Relaxed structures from a DFT study of the reaction Ga(CH3)3(g) → Ga(CH3)2* + CH3* (dissociative adsorption) at two neighbouring rebonded atoms at a step's foot (bare Si and bare Si) on otherwise H-covered Si(001)-2×1 with rebonded SB steps

They can include metastable forms and reference structures, such as a clean host or a free molecule. Learned potentials proposed many of the starting structures, and made any amorphous part.

A slab (C3GaH99Si204), relaxed in r2SCAN+rVV10 with the first 128 atoms held:
307
Lattice="15.3748 0 0 0 30.7495 0 0 0 27.5" pbc="T T F"
H 1.922 0.789 6
H 5.766 0.789 6
H 9.609 0.789 6
H 13.453 0.789 6
H 1.922 3.055 6
H 5.766 3.055 6
H 9.609 3.055 6
H 13.453 3.055 6
H 1.922 4.633 6
H 5.766 4.633 6
H 9.609 4.633 6
H 13.453 4.633 6
H 1.922 6.899 6
H 5.766 6.899 6
H 9.609 6.899 6
H 13.453 6.899 6
H 1.922 8.476 6
H 5.766 8.476 6
H 9.609 8.476 6
H 13.453 8.476 6
H 1.922 10.742 6
H 5.766 10.742 6
H 9.609 10.742 6
H 13.453 10.742 6
H 1.922 12.32 6
H 5.766 12.32 6
H 9.609 12.32 6
H 13.453 12.32 6
H 1.922 14.586 6
H 5.766 14.586 6
H 9.609 14.586 6
H 13.453 14.586 6
H 1.922 16.164 6
H 5.766 16.164 6
H 9.609 16.164 6
H 13.453 16.164 6
H 1.922 18.43 6
H 5.766 18.43 6
H 9.609 18.43 6
H 13.453 18.43 6
H 1.922 20.007 6
H 5.766 20.007 6
H 9.609 20.007 6
H 13.453 20.007 6
H 1.922 22.273 6
H 5.766 22.273 6
H 9.609 22.273 6
H 13.453 22.273 6
H 1.922 23.851 6
H 5.766 23.851 6
H 9.609 23.851 6
H 13.453 23.851 6
H 1.922 26.117 6
H 5.766 26.117 6
H 9.609 26.117 6
H 13.453 26.117 6
H 1.922 27.695 6
H 5.766 27.695 6
H 9.609 27.695 6
H 13.453 27.695 6
H 1.922 29.961 6
H 5.766 29.961 6
H 9.609 29.961 6
H 13.453 29.961 6
Si 1.922 1.922 6.968
Si 5.766 1.922 6.968
Si 9.609 1.922 6.968
Si 13.453 1.922 6.968
Si 1.922 5.766 6.968
Si 5.766 5.766 6.968
Si 9.609 5.766 6.968
Si 13.453 5.766 6.968
Si 1.922 9.609 6.968
Si 5.766 9.609 6.968
Si 9.609 9.609 6.968
Si 13.453 9.609 6.968
Si 1.922 13.453 6.968
Si 5.766 13.453 6.968
Si 9.609 13.453 6.968
Si 13.453 13.453 6.968
Si 1.922 17.297 6.968
Si 5.766 17.297 6.968
Si 9.609 17.297 6.968
Si 13.453 17.297 6.968
Si 1.922 21.14 6.968
Si 5.766 21.14 6.968
Si 9.609 21.14 6.968
Si 13.453 21.14 6.968
Si 1.922 24.984 6.968
Si 5.766 24.984 6.968
Si 9.609 24.984 6.968
Si 13.453 24.984 6.968
Si 1.922 28.828 6.968
Si 5.766 28.828 6.968
Si 9.609 28.828 6.968
Si 13.453 28.828 6.968
Si 0 1.922 8.327
Si 3.844 1.922 8.327
Si 7.687 1.922 8.327
Si 11.531 1.922 8.327
Si 0 5.766 8.327
Si 3.844 5.766 8.327
Si 7.687 5.766 8.327
Si 11.531 5.766 8.327
Si 0 9.609 8.327
Si 3.844 9.609 8.327
Si 7.687 9.609 8.327
Si 11.531 9.609 8.327
Si 0 13.453 8.327
Si 3.844 13.453 8.327
Si 7.687 13.453 8.327
Si 11.531 13.453 8.327
Si 0 17.297 8.327
Si 3.844 17.297 8.327
Si 7.687 17.297 8.327
Si 11.531 17.297 8.327
Si 0 21.14 8.327
Si 3.844 21.14 8.327
Si 7.687 21.14 8.327
Si 11.531 21.14 8.327
Si 0 24.984 8.327
Si 3.844 24.984 8.327
Si 7.687 24.984 8.327
Si 11.531 24.984 8.327
Si 0 28.828 8.327
Si 3.844 28.828 8.327
Si 7.687 28.828 8.327
Si 11.531 28.828 8.327
Si -0.001 3.844 9.63
Si 3.842 3.843 9.629
Si 7.687 3.844 9.63
Si 11.53 3.844 9.63
Si 3.866 11.525 9.618
Si 7.669 11.526 9.616
Si 11.553 11.527 9.613
Si 15.355 11.526 9.617
Si 3.863 26.91 9.616
Si 7.668 26.91 9.616
Si 11.551 26.911 9.616
Si 15.355 26.911 9.616
Si 3.868 15.381 9.667
Si 7.663 15.381 9.668
Si 11.558 15.381 9.667
Si 15.35 15.38 9.669
Si 3.877 19.218 9.711
Si 7.655 19.218 9.711
Si 11.564 19.218 9.711
Si 15.342 19.218 9.711
Si 3.869 23.056 9.669
Si 7.663 23.056 9.669
Si 11.556 23.056 9.669
Si 15.35 23.056 9.669
Si 3.848 7.719 9.797
Si 7.686 7.718 9.795
Si 11.531 7.718 9.796
Si 15.372 7.718 9.794
Si 3.844 30.718 9.793
Si 7.685 30.719 9.794
Si 11.534 30.718 9.793
Si 15.372 30.719 9.795
Si 1.921 3.843 10.944
Si 5.764 3.841 10.942
Si 9.609 3.845 10.945
Si 13.452 3.844 10.945
Si 1.923 11.496 10.869
Si 9.613 11.503 10.864
Si 1.922 26.939 10.869
Si 9.609 26.939 10.869
Si 5.769 11.575 10.963
Si 13.451 11.58 10.96
Si 1.922 15.38 10.953
Si 9.612 15.384 10.95
Si 1.922 19.218 11.006
Si 9.609 19.219 11.006
Si 1.922 23.055 10.953
Si 9.609 23.056 10.953
Si 5.765 26.856 10.957
Si 13.453 26.857 10.958
Si 5.764 15.428 11.07
Si 13.453 15.427 11.073
Si 5.766 23.008 11.073
Si 13.453 23.009 11.073
Si 1.922 7.758 11.234
Si 5.769 7.779 11.25
Si 9.606 7.764 11.238
Si 13.452 7.78 11.244
Si 5.765 19.218 11.173
Si 13.453 19.218 11.174
Si 1.921 30.678 11.234
Si 5.764 30.656 11.242
Si 9.611 30.677 11.232
Si 13.452 30.659 11.245
Si 1.923 13.392 12.162
Si 9.615 13.398 12.156
Si 1.922 25.043 12.161
Si 9.609 25.043 12.161
Si 5.765 13.471 12.334
Si 13.45 13.471 12.34
Si 1.922 17.268 12.304
Si 9.61 17.27 12.303
Si 1.922 21.167 12.304
Si 9.609 21.168 12.304
Si 5.766 24.966 12.338
Si 13.453 24.966 12.338
Si 1.921 2.009 12.428
Si 5.762 1.998 12.421
Si 9.611 2.007 12.424
Si 13.452 2.004 12.427
Si 1.921 5.678 12.428
Si 5.764 5.681 12.425
Si 9.605 5.68 12.431
Si 13.452 5.686 12.425
Si 1.922 9.848 12.527
Si 9.601 9.863 12.52
Si 1.922 28.587 12.525
Si 9.609 28.587 12.525
Si 5.782 9.88 12.571
Si 13.442 9.88 12.562
Si 5.766 17.272 12.554
Si 13.452 17.271 12.556
Si 5.766 21.164 12.555
Si 13.453 21.164 12.556
Si 5.765 28.556 12.559
Si 13.453 28.557 12.56
Si 3.845 2.636 13.64
Si 7.684 2.624 13.633
Si 11.531 2.638 13.642
Si 15.372 2.638 13.642
Si 3.844 5.047 13.64
Si 7.681 5.031 13.636
Si 15.372 5.049 13.64
Si 11.53 5.05 13.64
Si 0.061 13.134 13.566
Si 3.784 13.132 13.567
Si 7.752 13.132 13.551
Si 11.468 13.125 13.567
Si 0.062 25.303 13.567
Si 3.781 25.302 13.567
Si 7.75 25.303 13.567
Si 11.469 25.303 13.567
Si 0.021 10.635 13.733
Si 3.825 10.631 13.735
Si 0.024 27.801 13.736
Si 3.82 27.801 13.736
Si 7.711 27.802 13.736
Si 11.507 27.801 13.736
Si 7.716 10.636 13.788
Si 11.497 10.62 13.76
Si 0.115 17.18 13.803
Si 3.729 17.18 13.803
Si 7.803 17.18 13.802
Si 11.415 17.179 13.804
Si 0.115 21.256 13.803
Si 3.728 21.256 13.803
Si 7.803 21.256 13.803
Si 11.415 21.255 13.804
Si 0.713 15.067 14.9
Si 3.133 15.067 14.899
Si 8.393 15.062 14.891
Si 10.815 15.062 14.896
Si 0.712 23.369 14.9
Si 3.132 23.369 14.9
Si 8.399 23.369 14.9
Si 10.819 23.369 14.9
H -0.001 2.113 15.04
H 3.845 2.11 15.038
H 7.685 2.102 15.032
H 11.53 2.114 15.04
H 7.673 5.526 15.043
H -0.001 5.575 15.039
H 3.845 5.573 15.039
H 11.53 5.577 15.04
Si 0.715 19.218 14.98
Si 3.129 19.218 14.98
Si 8.401 19.217 14.979
Si 10.816 19.217 14.98
H 0.041 10.146 15.145
H 3.808 10.144 15.148
H 0.04 28.293 15.146
H 3.804 28.293 15.146
H 7.727 28.294 15.145
H 11.491 28.293 15.146
H 11.315 8.939 15.607
C 11.473 10.019 15.553
H 8.86 7.545 15.823
H 12.419 10.25 16.048
Ga 8.056 9.962 16.068
H 10.687 10.523 16.124
H 0.229 15.068 16.314
H 3.617 15.068 16.313
H 7.91 15.062 16.306
H 11.296 15.064 16.311
H 0.227 23.369 16.314
H 3.616 23.369 16.314
H 7.915 23.369 16.314
H 11.303 23.369 16.314
H 0.222 19.218 16.39
H 3.623 19.218 16.39
H 7.908 19.218 16.389
H 11.308 19.219 16.391
H 7.255 7.594 16.532
C 8.237 8.073 16.547
H 8.687 12.285 16.974
C 8.201 11.401 17.393
H 8.666 7.951 17.543
H 7.192 11.704 17.689
H 8.735 11.085 18.29

A slab (C3GaH99Si204), relaxed in r2SCAN+rVV10 with the first 128 atoms held:
307
Lattice="15.3748 0 0 0 30.7495 0 0 0 27.5" pbc="T T F"
H 1.922 0.789 6
H 5.766 0.789 6
H 9.609 0.789 6
H 13.453 0.789 6
H 1.922 3.055 6
H 5.766 3.055 6
H 9.609 3.055 6
H 13.453 3.055 6
H 1.922 4.633 6
H 5.766 4.633 6
H 9.609 4.633 6
H 13.453 4.633 6
H 1.922 6.899 6
H 5.766 6.899 6
H 9.609 6.899 6
H 13.453 6.899 6
H 1.922 8.476 6
H 5.766 8.476 6
H 9.609 8.476 6
H 13.453 8.476 6
H 1.922 10.742 6
H 5.766 10.742 6
H 9.609 10.742 6
H 13.453 10.742 6
H 1.922 12.32 6
H 5.766 12.32 6
H 9.609 12.32 6
H 13.453 12.32 6
H 1.922 14.586 6
H 5.766 14.586 6
H 9.609 14.586 6
H 13.453 14.586 6
H 1.922 16.164 6
H 5.766 16.164 6
H 9.609 16.164 6
H 13.453 16.164 6
H 1.922 18.43 6
H 5.766 18.43 6
H 9.609 18.43 6
H 13.453 18.43 6
H 1.922 20.007 6
H 5.766 20.007 6
H 9.609 20.007 6
H 13.453 20.007 6
H 1.922 22.273 6
H 5.766 22.273 6
H 9.609 22.273 6
H 13.453 22.273 6
H 1.922 23.851 6
H 5.766 23.851 6
H 9.609 23.851 6
H 13.453 23.851 6
H 1.922 26.117 6
H 5.766 26.117 6
H 9.609 26.117 6
H 13.453 26.117 6
H 1.922 27.695 6
H 5.766 27.695 6
H 9.609 27.695 6
H 13.453 27.695 6
H 1.922 29.961 6
H 5.766 29.961 6
H 9.609 29.961 6
H 13.453 29.961 6
Si 1.922 1.922 6.968
Si 5.766 1.922 6.968
Si 9.609 1.922 6.968
Si 13.453 1.922 6.968
Si 1.922 5.766 6.968
Si 5.766 5.766 6.968
Si 9.609 5.766 6.968
Si 13.453 5.766 6.968
Si 1.922 9.609 6.968
Si 5.766 9.609 6.968
Si 9.609 9.609 6.968
Si 13.453 9.609 6.968
Si 1.922 13.453 6.968
Si 5.766 13.453 6.968
Si 9.609 13.453 6.968
Si 13.453 13.453 6.968
Si 1.922 17.297 6.968
Si 5.766 17.297 6.968
Si 9.609 17.297 6.968
Si 13.453 17.297 6.968
Si 1.922 21.14 6.968
Si 5.766 21.14 6.968
Si 9.609 21.14 6.968
Si 13.453 21.14 6.968
Si 1.922 24.984 6.968
Si 5.766 24.984 6.968
Si 9.609 24.984 6.968
Si 13.453 24.984 6.968
Si 1.922 28.828 6.968
Si 5.766 28.828 6.968
Si 9.609 28.828 6.968
Si 13.453 28.828 6.968
Si 0 1.922 8.327
Si 3.844 1.922 8.327
Si 7.687 1.922 8.327
Si 11.531 1.922 8.327
Si 0 5.766 8.327
Si 3.844 5.766 8.327
Si 7.687 5.766 8.327
Si 11.531 5.766 8.327
Si 0 9.609 8.327
Si 3.844 9.609 8.327
Si 7.687 9.609 8.327
Si 11.531 9.609 8.327
Si 0 13.453 8.327
Si 3.844 13.453 8.327
Si 7.687 13.453 8.327
Si 11.531 13.453 8.327
Si 0 17.297 8.327
Si 3.844 17.297 8.327
Si 7.687 17.297 8.327
Si 11.531 17.297 8.327
Si 0 21.14 8.327
Si 3.844 21.14 8.327
Si 7.687 21.14 8.327
Si 11.531 21.14 8.327
Si 0 24.984 8.327
Si 3.844 24.984 8.327
Si 7.687 24.984 8.327
Si 11.531 24.984 8.327
Si 0 28.828 8.327
Si 3.844 28.828 8.327
Si 7.687 28.828 8.327
Si 11.531 28.828 8.327
Si 0.002 3.844 9.629
Si 3.844 3.844 9.63
Si 7.689 3.844 9.63
Si 11.531 3.844 9.63
Si 3.864 11.526 9.617
Si 7.666 11.527 9.614
Si 11.55 11.526 9.616
Si 15.353 11.526 9.617
Si 3.863 26.911 9.616
Si 7.668 26.911 9.616
Si 11.551 26.91 9.616
Si 15.355 26.91 9.616
Si 3.869 15.38 9.669
Si 7.661 15.381 9.667
Si 11.555 15.38 9.669
Si 15.351 15.381 9.667
Si 3.877 19.218 9.711
Si 7.655 19.218 9.711
Si 11.564 19.218 9.711
Si 15.342 19.218 9.711
Si 3.869 23.056 9.669
Si 7.663 23.056 9.669
Si 11.556 23.056 9.669
Si 15.35 23.056 9.669
Si 3.846 7.718 9.794
Si 7.688 7.718 9.796
Si 11.533 7.718 9.795
Si 15.371 7.719 9.797
Si -0.001 30.718 9.794
Si 3.846 30.719 9.795
Si 7.685 30.719 9.794
Si 11.533 30.719 9.794
Si 1.923 3.843 10.944
Si 5.767 3.844 10.945
Si 9.61 3.845 10.945
Si 13.455 3.842 10.943
Si 1.921 11.496 10.869
Si 9.606 11.502 10.865
Si 1.922 26.939 10.869
Si 9.609 26.939 10.869
Si 5.767 11.58 10.959
Si 13.45 11.576 10.962
Si 1.922 15.379 10.953
Si 9.607 15.383 10.95
Si 1.922 19.218 11.006
Si 9.609 19.219 11.006
Si 1.922 23.055 10.953
Si 9.609 23.056 10.953
Si 5.766 26.857 10.958
Si 13.453 26.856 10.957
Si 5.765 15.427 11.073
Si 13.455 15.429 11.07
Si 5.766 23.009 11.073
Si 13.453 23.008 11.073
Si 1.922 7.758 11.234
Si 5.766 7.78 11.244
Si 9.612 7.764 11.237
Si 13.45 7.78 11.249
Si 5.766 19.218 11.174
Si 13.453 19.218 11.174
Si 1.922 30.678 11.234
Si 5.766 30.659 11.245
Si 9.608 30.677 11.232
Si 13.454 30.656 11.243
Si 1.921 13.392 12.162
Si 9.604 13.397 12.157
Si 1.922 25.043 12.161
Si 9.609 25.043 12.161
Si 5.769 13.471 12.34
Si 13.454 13.471 12.333
Si 1.922 17.268 12.304
Si 9.609 17.269 12.303
Si 1.922 21.167 12.304
Si 9.609 21.168 12.304
Si 5.766 24.966 12.338
Si 13.453 24.966 12.338
Si 1.923 2.009 12.428
Si 5.766 2.004 12.427
Si 9.608 2.007 12.425
Si 13.456 1.999 12.422
Si 1.922 5.678 12.428
Si 5.766 5.686 12.425
Si 9.613 5.681 12.431
Si 13.454 5.682 12.424
Si 1.922 9.848 12.526
Si 9.617 9.861 12.521
Si 1.922 28.587 12.525
Si 9.609 28.587 12.525
Si 5.777 9.879 12.56
Si 13.438 9.88 12.569
Si 5.767 17.271 12.556
Si 13.453 17.272 12.554
Si 5.766 21.164 12.556
Si 13.453 21.164 12.555
Si 5.766 28.557 12.56
Si 13.453 28.556 12.559
Si -0.001 2.636 13.641
Si 3.846 2.638 13.642
Si 7.687 2.638 13.642
Si 11.534 2.627 13.635
Si -0.001 5.047 13.64
Si 3.846 5.049 13.64
Si 11.537 5.034 13.637
Si 7.688 5.05 13.64
Si 0.06 13.132 13.566
Si 3.783 13.134 13.566
Si 7.751 13.124 13.568
Si 11.468 13.13 13.551
Si 0.062 25.302 13.567
Si 3.781 25.303 13.567
Si 7.75 25.302 13.567
Si 11.469 25.303 13.567
Si 0.019 10.631 13.734
Si 3.824 10.634 13.732
Si 0.024 27.801 13.736
Si 3.82 27.801 13.736
Si 7.711 27.801 13.736
Si 11.507 27.802 13.736
Si 7.72 10.619 13.762
Si 11.504 10.633 13.787
Si 0.115 17.18 13.803
Si 3.729 17.18 13.803
Si 7.804 17.178 13.805
Si 11.416 17.179 13.803
Si 0.115 21.256 13.803
Si 3.728 21.256 13.803
Si 7.803 21.255 13.804
Si 11.416 21.256 13.804
Si 0.711 15.066 14.899
Si 3.131 15.067 14.899
Si 8.404 15.062 14.897
Si 10.826 15.06 14.891
Si 0.712 23.369 14.9
Si 3.132 23.369 14.9
Si 8.399 23.369 14.9
Si 10.82 23.369 14.9
H -0.001 2.11 15.039
H 3.845 2.113 15.04
H 7.688 2.114 15.04
H 11.534 2.104 15.034
H 11.547 5.535 15.042
H 3.845 5.576 15.038
H 7.687 5.577 15.039
H 15.372 5.574 15.039
Si 0.714 19.218 14.98
Si 3.129 19.218 14.98
Si 8.403 19.217 14.98
Si 10.818 19.217 14.979
H 0.036 10.143 15.147
H 3.802 10.144 15.144
H 0.039 28.293 15.146
H 3.804 28.293 15.146
H 7.727 28.293 15.146
H 11.492 28.294 15.145
H 7.897 8.939 15.607
C 7.729 10.017 15.554
H 10.456 7.536 15.839
H 6.775 10.24 16.037
Ga 11.171 9.989 16.077
H 8.505 10.525 16.136
H 0.228 15.067 16.313
H 3.615 15.067 16.314
H 7.924 15.064 16.312
H 11.31 15.061 16.306
H 0.228 23.369 16.314
H 3.616 23.369 16.314
H 7.915 23.369 16.314
H 11.304 23.369 16.314
H 0.221 19.218 16.39
H 3.622 19.218 16.39
H 7.91 19.218 16.391
H 11.311 19.218 16.389
C 10.968 8.117 16.607
H 11.956 7.668 16.745
H 10.36 12.243 16.974
C 11.042 11.476 17.35
H 12.022 11.951 17.446
H 10.422 8.031 17.548
H 10.71 11.159 18.339

A slab (C3GaH99Si204), relaxed in r2SCAN+rVV10 with the first 128 atoms held:
307
Lattice="15.3748 0 0 0 30.7495 0 0 0 27.5" pbc="T T F"
H 1.922 0.789 6
H 5.766 0.789 6
H 9.609 0.789 6
H 13.453 0.789 6
H 1.922 3.055 6
H 5.766 3.055 6
H 9.609 3.055 6
H 13.453 3.055 6
H 1.922 4.633 6
H 5.766 4.633 6
H 9.609 4.633 6
H 13.453 4.633 6
H 1.922 6.899 6
H 5.766 6.899 6
H 9.609 6.899 6
H 13.453 6.899 6
H 1.922 8.476 6
H 5.766 8.476 6
H 9.609 8.476 6
H 13.453 8.476 6
H 1.922 10.742 6
H 5.766 10.742 6
H 9.609 10.742 6
H 13.453 10.742 6
H 1.922 12.32 6
H 5.766 12.32 6
H 9.609 12.32 6
H 13.453 12.32 6
H 1.922 14.586 6
H 5.766 14.586 6
H 9.609 14.586 6
H 13.453 14.586 6
H 1.922 16.164 6
H 5.766 16.164 6
H 9.609 16.164 6
H 13.453 16.164 6
H 1.922 18.43 6
H 5.766 18.43 6
H 9.609 18.43 6
H 13.453 18.43 6
H 1.922 20.007 6
H 5.766 20.007 6
H 9.609 20.007 6
H 13.453 20.007 6
H 1.922 22.273 6
H 5.766 22.273 6
H 9.609 22.273 6
H 13.453 22.273 6
H 1.922 23.851 6
H 5.766 23.851 6
H 9.609 23.851 6
H 13.453 23.851 6
H 1.922 26.117 6
H 5.766 26.117 6
H 9.609 26.117 6
H 13.453 26.117 6
H 1.922 27.695 6
H 5.766 27.695 6
H 9.609 27.695 6
H 13.453 27.695 6
H 1.922 29.961 6
H 5.766 29.961 6
H 9.609 29.961 6
H 13.453 29.961 6
Si 1.922 1.922 6.968
Si 5.766 1.922 6.968
Si 9.609 1.922 6.968
Si 13.453 1.922 6.968
Si 1.922 5.766 6.968
Si 5.766 5.766 6.968
Si 9.609 5.766 6.968
Si 13.453 5.766 6.968
Si 1.922 9.609 6.968
Si 5.766 9.609 6.968
Si 9.609 9.609 6.968
Si 13.453 9.609 6.968
Si 1.922 13.453 6.968
Si 5.766 13.453 6.968
Si 9.609 13.453 6.968
Si 13.453 13.453 6.968
Si 1.922 17.297 6.968
Si 5.766 17.297 6.968
Si 9.609 17.297 6.968
Si 13.453 17.297 6.968
Si 1.922 21.14 6.968
Si 5.766 21.14 6.968
Si 9.609 21.14 6.968
Si 13.453 21.14 6.968
Si 1.922 24.984 6.968
Si 5.766 24.984 6.968
Si 9.609 24.984 6.968
Si 13.453 24.984 6.968
Si 1.922 28.828 6.968
Si 5.766 28.828 6.968
Si 9.609 28.828 6.968
Si 13.453 28.828 6.968
Si 0 1.922 8.327
Si 3.844 1.922 8.327
Si 7.687 1.922 8.327
Si 11.531 1.922 8.327
Si 0 5.766 8.327
Si 3.844 5.766 8.327
Si 7.687 5.766 8.327
Si 11.531 5.766 8.327
Si 0 9.609 8.327
Si 3.844 9.609 8.327
Si 7.687 9.609 8.327
Si 11.531 9.609 8.327
Si 0 13.453 8.327
Si 3.844 13.453 8.327
Si 7.687 13.453 8.327
Si 11.531 13.453 8.327
Si 0 17.297 8.327
Si 3.844 17.297 8.327
Si 7.687 17.297 8.327
Si 11.531 17.297 8.327
Si 0 21.14 8.327
Si 3.844 21.14 8.327
Si 7.687 21.14 8.327
Si 11.531 21.14 8.327
Si 0 24.984 8.327
Si 3.844 24.984 8.327
Si 7.687 24.984 8.327
Si 11.531 24.984 8.327
Si 0 28.828 8.327
Si 3.844 28.828 8.327
Si 7.687 28.828 8.327
Si 11.531 28.828 8.327
Si 0 3.844 9.63
Si 3.843 3.844 9.629
Si 7.687 3.844 9.63
Si 11.531 3.844 9.63
Si 3.865 11.526 9.617
Si 7.668 11.527 9.615
Si 11.552 11.527 9.614
Si 15.354 11.526 9.618
Si 3.863 26.91 9.616
Si 7.668 26.91 9.616
Si 11.551 26.911 9.616
Si 15.355 26.911 9.616
Si 3.868 15.381 9.667
Si 7.664 15.38 9.669
Si 11.558 15.381 9.667
Si 15.349 15.38 9.67
Si 3.876 19.218 9.711
Si 7.655 19.218 9.711
Si 11.564 19.218 9.711
Si 15.342 19.218 9.711
Si 3.869 23.056 9.669
Si 7.663 23.056 9.669
Si 11.556 23.056 9.669
Si 15.35 23.056 9.669
Si 3.847 7.719 9.797
Si 7.685 7.718 9.794
Si 11.531 7.719 9.796
Si 15.373 7.718 9.794
Si 3.845 30.718 9.794
Si 7.685 30.719 9.794
Si 11.534 30.719 9.794
Si 15.373 30.719 9.795
Si 1.922 3.843 10.944
Si 5.765 3.843 10.944
Si 9.609 3.845 10.945
Si 13.452 3.844 10.945
Si 1.922 11.496 10.87
Si 9.611 11.501 10.865
Si 1.922 26.939 10.869
Si 9.609 26.939 10.869
Si 5.768 11.577 10.96
Si 13.45 11.58 10.96
Si 1.922 15.379 10.953
Si 9.612 15.383 10.95
Si 1.922 19.218 11.006
Si 9.609 19.218 11.006
Si 1.922 23.055 10.953
Si 9.609 23.056 10.953
Si 5.766 26.856 10.958
Si 13.453 26.857 10.958
Si 5.764 15.429 11.069
Si 13.453 15.426 11.074
Si 5.766 23.008 11.073
Si 13.453 23.008 11.073
Si 1.922 7.758 11.234
Si 5.769 7.78 11.249
Si 9.606 7.764 11.236
Si 13.453 7.78 11.244
Si 5.765 19.218 11.173
Si 13.452 19.217 11.174
Si 1.922 30.679 11.234
Si 5.764 30.657 11.243
Si 9.61 30.677 11.232
Si 13.453 30.659 11.245
Si 1.922 13.392 12.162
Si 9.617 13.397 12.157
Si 1.922 25.043 12.161
Si 9.609 25.043 12.161
Si 5.765 13.471 12.332
Si 13.448 13.469 12.342
Si 1.922 17.268 12.304
Si 9.609 17.269 12.303
Si 1.922 21.167 12.304
Si 9.609 21.168 12.304
Si 5.766 24.966 12.338
Si 13.453 24.966 12.338
Si 1.922 2.009 12.429
Si 5.763 2 12.423
Si 9.611 2.007 12.425
Si 13.453 2.004 12.427
Si 1.922 5.678 12.428
Si 5.766 5.683 12.426
Si 9.606 5.681 12.429
Si 13.453 5.686 12.425
Si 1.922 9.848 12.528
Si 9.601 9.861 12.52
Si 1.922 28.587 12.525
Si 9.609 28.587 12.525
Si 5.782 9.881 12.566
Si 13.442 9.879 12.56
Si 5.766 17.272 12.554
Si 13.452 17.271 12.557
Si 5.766 21.164 12.555
Si 13.453 21.164 12.556
Si 5.765 28.556 12.559
Si 13.453 28.557 12.56
Si 7.752 13.131 13.548
Si 3.845 2.637 13.641
Si 7.685 2.628 13.635
Si 11.532 2.639 13.642
Si 15.373 2.638 13.642
Si 3.846 5.048 13.641
Si 7.685 5.036 13.637
Si 15.373 5.049 13.641
Si 11.531 5.05 13.639
Si 0.061 13.133 13.566
Si 3.785 13.133 13.566
Si 11.467 13.121 13.572
Si 0.062 25.302 13.567
Si 3.781 25.302 13.567
Si 7.75 25.302 13.567
Si 11.469 25.302 13.567
Si 0.02 10.634 13.733
Si 3.827 10.631 13.733
Si 0.024 27.801 13.736
Si 3.82 27.801 13.736
Si 7.711 27.801 13.736
Si 11.507 27.801 13.737
Si 7.715 10.635 13.785
Si 11.497 10.613 13.762
Si 0.115 17.18 13.803
Si 3.729 17.18 13.803
Si 7.803 17.179 13.803
Si 11.414 17.178 13.805
Si 0.115 21.255 13.803
Si 3.728 21.256 13.803
Si 7.803 21.255 13.804
Si 11.415 21.255 13.804
Si 0.713 15.066 14.9
Si 3.134 15.066 14.899
Si 8.392 15.059 14.891
Si 10.813 15.061 14.898
Si 0.711 23.369 14.9
Si 3.132 23.369 14.9
Si 8.399 23.368 14.9
Si 10.819 23.368 14.9
H -0.001 2.113 15.04
H 3.845 2.111 15.039
H 7.686 2.105 15.034
H 11.53 2.115 15.041
H 7.683 5.539 15.042
H -0.001 5.575 15.039
H 3.846 5.574 15.04
H 11.529 5.578 15.038
Si 0.715 19.218 14.98
Si 3.129 19.218 14.98
Si 8.401 19.217 14.979
Si 10.816 19.217 14.98
H 0.038 10.144 15.145
H 3.814 10.143 15.147
H 0.039 28.293 15.146
H 3.804 28.293 15.146
H 7.727 28.293 15.146
H 11.491 28.293 15.146
C 11.472 9.975 15.541
H 11.37 8.887 15.557
Ga 7.925 10.01 16.095
H 12.395 10.239 16.062
H 10.645 10.415 16.108
H 8.672 7.578 16.158
H 0.23 15.067 16.314
H 3.617 15.067 16.313
H 7.908 15.059 16.305
H 11.293 15.065 16.313
H 0.228 23.369 16.314
H 3.616 23.369 16.314
H 7.915 23.369 16.314
H 11.303 23.369 16.314
H 6.933 7.678 16.361
H 0.222 19.218 16.39
H 3.622 19.218 16.39
H 7.908 19.218 16.389
H 11.308 19.219 16.391
C 7.878 8.137 16.659
H 8.932 12.194 16.987
C 8.155 11.511 17.339
H 7.225 12.087 17.368
H 7.999 8.031 17.737
H 8.396 11.188 18.353
